Relaxed structures: Pnma MgB4(001) on P42/mnm TiO2(101)

1 cell of MgB4(001) on 1 of TiO2(101), with [010] along [010]; the film is strained by +4.8% and −0.2% in the plane and +0.1% along its normal. The learned potential PET-MAD placed the film on the substrate, for up to three pairs of terminations. DFT then relaxed up to 6 Å on each side of the interface, with the rest of the substrate held and the rest of the film rigid, and the same atoms of each slab alone.

The interface (48 B, 12 Mg, 32 O and 16 Ti atoms), relaxed in r2SCAN+rVV10:
108
Lattice="4.5875 0 0 0 5.4581 0 0 0 56" pbc="T T F"
O 0.961 1.795 7.54
O 1.33 4.523 7.541
Ti 0.228 0.342 8.345
Ti 2.066 3.07 8.345
O 3.197 1.435 8.985
O 3.683 4.165 8.986
O 0.923 0.213 10.018
O 1.37 2.943 10.018
Ti 2.401 1.361 10.698
Ti 4.48 4.089 10.696
O 3.674 2.569 11.487
O 3.206 5.298 11.487
O 1.404 1.347 12.455
O 0.891 4.076 12.457
Ti 0 2.554 13.224
Ti 2.294 5.283 13.224
O 3.689 0.998 13.98
O 3.192 3.727 13.98
O 0.898 2.507 14.953
O 1.396 5.237 14.953
Ti 0 0.952 15.709
Ti 2.294 3.681 15.709
O 3.192 2.125 16.466
O 3.689 4.854 16.466
O 0.898 0.905 17.439
O 1.396 3.634 17.439
Ti 2.294 2.078 18.195
Ti 0 4.807 18.195
O 3.192 0.522 18.951
O 3.689 3.251 18.951
O 1.396 2.032 19.924
O 0.898 4.761 19.924
Ti 2.294 0.476 20.681
Ti 0 3.205 20.681
O 3.193 4.347 21.43
O 3.667 1.636 21.507
O 1.401 0.413 22.503
O 0.893 3.186 22.526
Ti 2.328 4.296 23.028
Ti 0.028 1.609 23.164
O 3.671 5.417 23.909
O 3.202 2.779 24.097
O 0.936 1.452 25.109
Ti 4.476 5.333 25.514
Ti 2.275 2.615 25.672
O 1.441 4.309 25.674
O 3.363 1.07 26.54
O 3.662 3.954 26.739
Mg 2.16 5.143 27.612
B 3.853 1.52 27.877
B 3.912 3.258 27.976
B 0.779 2.257 28.365
B 2.492 2.269 28.544
B 0.232 3.686 29.424
B 3.044 3.696 29.48
Mg 4.209 0.485 29.915
B 1.602 2.658 30.021
B 1.624 4.473 30.075
B 1.604 1.733 31.482
B 1.61 5.387 31.56
Mg 3.9 3.224 31.659
B 3.021 0.953 32.129
B 0.2 0.969 32.164
B 0.719 4.983 33.122
B 2.491 4.982 33.124
Mg 1.607 2.689 33.622
B 3.9 0.593 33.691
B 3.898 4.231 33.802
B 3.898 1.502 35.159
B 3.9 3.323 35.271
Mg 1.6 5.417 35.341
B 0.719 2.251 35.841
B 2.491 2.252 35.84
B 0.201 3.683 36.825
B 3.015 3.681 36.826
Mg 3.895 0.517 37.323
B 1.607 2.613 37.393
B 1.608 4.433 37.505
B 1.608 1.705 38.864
Mg 3.901 3.248 39.044
B 1.609 5.341 38.974
B 0.201 0.953 39.538
B 3.015 0.955 39.54
B 0.719 4.983 40.524
B 2.491 4.982 40.527
Mg 1.607 2.689 41.025
B 3.9 0.593 41.093
B 3.898 4.231 41.205
B 3.898 1.502 42.562
B 3.9 3.323 42.673
Mg 1.6 5.417 42.744
B 0.719 2.251 43.244
B 2.491 2.252 43.243
B 0.196 3.684 44.224
B 3.016 3.682 44.227
Mg 3.896 0.491 44.705
B 1.605 2.644 44.812
B 1.605 4.455 44.901
B 1.605 1.742 46.302
B 1.605 5.395 46.336
Mg 3.918 3.175 46.421
B 0.209 0.952 46.951
B 3.001 0.952 46.951
B 0.745 4.949 47.95
B 2.464 4.951 47.95
B 3.898 0.316 48.258
Mg 1.624 2.768 48.525
B 3.9 4.098 48.499

The strained slab of Pnma MgB4(001) alone (48 B and 12 Mg atoms), relaxed in r2SCAN+rVV10:
60
Lattice="4.5875 0 0 0 5.4581 0 0 0 34.56" pbc="T T F"
Mg 1.701 0.108 6.94
B 4.026 1.456 6.945
B 4.023 3.083 7.228
B 0.88 2.279 7.534
B 2.58 2.275 7.532
B 3.132 3.748 8.545
B 0.328 3.753 8.544
Mg 3.99 0.503 9.023
B 1.731 2.782 9.162
B 1.731 4.56 9.167
B 1.734 0.016 10.649
B 1.733 1.822 10.593
Mg 4.04 3.277 10.764
B 0.325 1.031 11.241
B 3.144 1.033 11.244
B 0.849 5.056 12.218
B 2.622 5.056 12.221
Mg 1.737 2.763 12.719
B 4.03 0.667 12.787
B 4.029 4.305 12.898
B 4.029 1.576 14.256
Mg 1.73 0.032 14.437
B 4.031 3.396 14.367
B 0.849 2.325 14.937
B 2.622 2.326 14.937
B 0.331 3.756 15.922
B 3.146 3.755 15.923
Mg 4.026 0.591 16.419
B 1.738 2.686 16.489
B 1.739 4.506 16.601
B 1.739 1.779 17.961
Mg 4.032 3.322 18.141
B 1.739 5.414 18.071
B 0.331 1.026 18.635
B 3.146 1.028 18.636
B 0.849 5.056 19.621
B 2.622 5.056 19.623
Mg 1.737 2.763 20.121
B 4.03 0.667 20.19
B 4.029 4.305 20.301
B 4.029 1.576 21.658
Mg 1.73 0.032 21.84
B 4.031 3.396 21.77
B 0.849 2.325 22.34
B 2.622 2.326 22.34
B 0.326 3.758 23.32
B 3.146 3.756 23.324
Mg 4.027 0.565 23.802
B 1.736 2.717 23.909
B 1.736 4.528 23.997
B 1.735 0.01 25.432
B 1.736 1.816 25.399
Mg 4.048 3.249 25.517
B 0.339 1.026 26.048
B 3.132 1.026 26.048
B 0.875 5.022 27.046
B 2.595 5.025 27.046
B 4.029 0.39 27.355
Mg 1.754 2.841 27.622
B 4.03 4.172 27.596

The interface (48 B, 12 Mg, 32 O and 16 Ti atoms), relaxed in r2SCAN+rVV10:
108
Lattice="4.5875 0 0 0 5.4581 0 0 0 56" pbc="T T F"
O 0.961 1.795 7.348
O 1.33 4.523 7.349
Ti 0.228 0.342 8.153
Ti 2.066 3.07 8.153
O 3.197 1.435 8.793
O 3.683 4.165 8.794
O 0.923 0.213 9.826
O 1.37 2.943 9.826
Ti 2.401 1.361 10.506
Ti 4.48 4.089 10.504
O 3.674 2.569 11.295
O 3.206 5.298 11.295
O 1.404 1.347 12.264
O 0.891 4.076 12.265
Ti 0 2.554 13.032
Ti 2.294 5.283 13.032
O 3.689 0.998 13.788
O 3.192 3.727 13.788
O 0.898 2.507 14.761
O 1.396 5.237 14.761
Ti 0 0.952 15.517
Ti 2.294 3.681 15.517
O 3.192 2.125 16.274
O 3.689 4.854 16.274
O 0.898 0.905 17.247
O 1.396 3.634 17.247
Ti 2.294 2.078 18.003
Ti 0 4.807 18.003
O 3.192 0.522 18.759
O 3.689 3.251 18.759
O 1.396 2.032 19.732
O 0.898 4.761 19.732
Ti 2.294 0.476 20.489
Ti 0 3.205 20.489
O 3.72 1.629 21.245
O 3.202 4.37 21.237
O 1.434 0.439 22.234
O 0.898 3.163 22.233
Ti 0.057 1.584 22.925
Ti 2.327 4.235 23.002
O 3.177 2.7 23.683
O 3.767 5.445 23.72
O 1.518 4.347 24.719
O 0.89 1.551 24.766
Ti 0.038 5.374 25.338
Ti 2.368 2.544 25.509
O 3.93 3.665 25.938
O 3.181 1.037 26.221
B 3.69 3.901 27.303
B 2.019 3.567 27.645
Mg 2.308 0.6 27.935
B 0.499 4.388 28.187
B 0.918 2.703 28.414
B 0.53 1.6 29.619
Mg 3.274 3.249 29.625
B 0.509 5.278 29.682
B 3.676 0.834 30.225
B 1.94 0.807 30.285
B 1.417 4.878 31.248
B 4.233 4.885 31.245
Mg 0.817 2.589 31.716
B 2.826 0.451 31.821
B 2.828 4.097 31.9
B 2.834 1.379 33.282
B 2.835 3.202 33.392
Mg 0.54 5.295 33.462
B 1.427 2.132 33.956
B 4.241 2.13 33.957
B 1.944 3.56 34.942
B 3.717 3.561 34.944
Mg 2.833 0.396 35.442
B 0.538 2.491 35.511
B 0.537 4.311 35.622
B 0.537 1.582 36.98
B 0.539 5.22 37.091
Mg 2.826 3.126 37.161
B 1.945 0.833 37.661
B 3.717 0.832 37.661
B 1.426 4.86 38.645
B 4.241 4.861 38.646
Mg 0.533 2.567 39.143
B 2.833 0.472 39.213
B 2.834 4.11 39.325
B 2.834 1.379 40.684
B 2.835 3.202 40.794
Mg 0.54 5.295 40.865
B 1.427 2.132 41.358
B 4.241 2.13 41.36
B 1.944 3.56 42.345
B 3.717 3.561 42.347
Mg 2.833 0.396 42.845
B 0.538 2.491 42.914
B 0.537 4.311 43.025
B 0.537 1.573 44.374
B 0.538 5.235 44.49
Mg 2.835 3.115 44.578
B 1.952 0.825 45.084
B 3.711 0.824 45.084
B 1.421 4.877 46.059
B 4.243 4.876 46.061
Mg 0.547 2.63 46.438
B 2.831 0.405 46.66
B 2.83 4.086 46.752
B 2.833 3.006 48.047
B 2.826 1.316 48.159
Mg 0.549 5.289 48.355
B 1.349 2.141 48.586
B 4.311 2.139 48.58

The strained slab of Pnma MgB4(001) alone (48 B and 12 Mg atoms), relaxed in r2SCAN+rVV10:
60
Lattice="4.5875 0 0 0 5.4581 0 0 0 34.56" pbc="T T F"
B 2.053 3.609 6.937
B 3.715 3.611 6.936
Mg 2.88 0.361 7.026
B 0.59 4.457 7.167
B 0.591 2.765 7.489
B 0.589 1.596 8.738
B 0.589 5.286 8.773
Mg 2.885 2.985 8.982
B 2.008 0.784 9.383
B 3.757 0.784 9.382
B 1.474 4.84 10.344
B 4.292 4.839 10.344
B 2.883 0.403 10.949
Mg 0.592 2.568 10.877
B 2.883 4.071 11.044
B 2.882 1.338 12.41
B 2.883 3.16 12.52
Mg 0.588 5.253 12.591
B 1.475 2.09 13.084
B 4.289 2.088 13.086
B 1.992 3.518 14.071
B 3.765 3.519 14.073
Mg 2.881 0.354 14.571
B 0.586 2.45 14.64
B 0.585 4.269 14.751
B 0.585 1.541 16.108
B 0.587 5.178 16.22
Mg 2.874 3.084 16.29
B 1.993 0.791 16.79
B 3.765 0.79 16.789
B 1.474 4.818 17.774
B 4.289 4.819 17.775
B 2.881 0.43 18.342
Mg 0.581 2.526 18.272
B 2.882 4.068 18.454
B 2.882 1.338 19.813
B 2.883 3.16 19.923
Mg 0.588 5.253 19.994
B 1.475 2.09 20.487
B 4.289 2.088 20.489
B 1.992 3.518 21.474
B 3.765 3.519 21.476
Mg 2.881 0.354 21.974
B 0.586 2.45 22.043
B 0.585 4.269 22.154
B 0.585 1.531 23.502
B 0.586 5.193 23.618
Mg 2.883 3.073 23.707
B 2 0.783 24.212
B 3.759 0.782 24.212
B 1.468 4.835 25.188
B 4.291 4.835 25.19
Mg 0.595 2.588 25.567
B 2.879 0.363 25.789
B 2.878 4.044 25.881
B 2.881 2.964 27.175
B 2.874 1.274 27.288
Mg 0.597 5.247 27.484
B 1.397 2.099 27.714
B 4.359 2.097 27.709
